Relaxed structures from a DFT study of a free-standing (-111) film of 5 cation layers cut from monoclinic (P21/c) ZrO2; in-plane lattice relaxed, with areas as cut, bare

They can include metastable forms, forms that only their symmetry keeps from distorting, and reference structures, such as a clean host or a free molecule. Many lattices were held, and may come from another functional. Learned potentials proposed many of the starting structures, and made any amorphous part.

A film (40 O and 20 Zr atoms), relaxed in r2SCAN+rVV10 with the lattice free:
60
Lattice="6.6627 0.0106 0 3.2188 6.548 0 0 0 29.2" pbc="T T F"
O 8.442 4.416 6.992
O 5.511 3.537 7.411
O 0.31 0.172 7.519
O 3.361 2.341 7.841
Zr 3.544 4.476 7.873
Zr 5.357 1.582 8.147
O 7.232 6.533 8.212
Zr 2.07 0.865 8.434
Zr 7.099 4.468 8.441
O 7.282 2.319 8.945
O 5.127 5.419 9.156
O 2.383 4.518 9.508
O 5.077 1.92 10.127
O 2.344 1.153 10.516
O 6.846 4.255 10.752
Zr 7.043 2.079 11.071
O 0.168 0.01 11.155
Zr 5.343 5.642 11.309
Zr 8.769 5.006 11.505
O 4.064 4.098 11.699
Zr 3.827 2.064 11.781
O 7.276 6.427 12.077
O 1.879 2.96 12.306
O 5.766 2.145 12.67
O 5.1 6.145 13.338
O 9 5.295 13.718
O 3.597 1.851 13.94
O 6.822 4.156 14.33
Zr 7.035 6.202 14.258
Zr 2.109 3.273 14.518
Zr 5.544 2.597 14.684
O 7.493 1.725 14.872
Zr 3.836 6.217 14.944
O 4.055 4.019 15.261
O 5.315 0.586 15.484
O 5.771 6.272 15.864
O 1.886 3.727 16.532
O 5.772 2.91 16.896
O 3.594 5.991 17.124
Zr 3.824 3.807 17.421
O 3.587 1.771 17.499
Zr 5.544 0.874 17.696
Zr 2.308 0.229 17.893
Zr 7.27 3.802 18.13
O 7.483 5.861 18.05
O 0.804 1.615 18.449
O 5.306 4.718 18.685
O 2.573 3.947 19.075
O 5.264 1.359 19.691
O 2.522 0.455 20.045
O 7.03 3.566 20.256
Zr 7.211 1.417 20.759
Zr 5.578 5.008 20.767
O 3.634 5.889 20.982
Zr 2.292 4.292 21.054
Zr 4.103 1.398 21.327
O 4.288 3.534 21.364
O 7.338 5.701 21.682
O 2.138 2.336 21.79
O 5.869 1.467 22.208
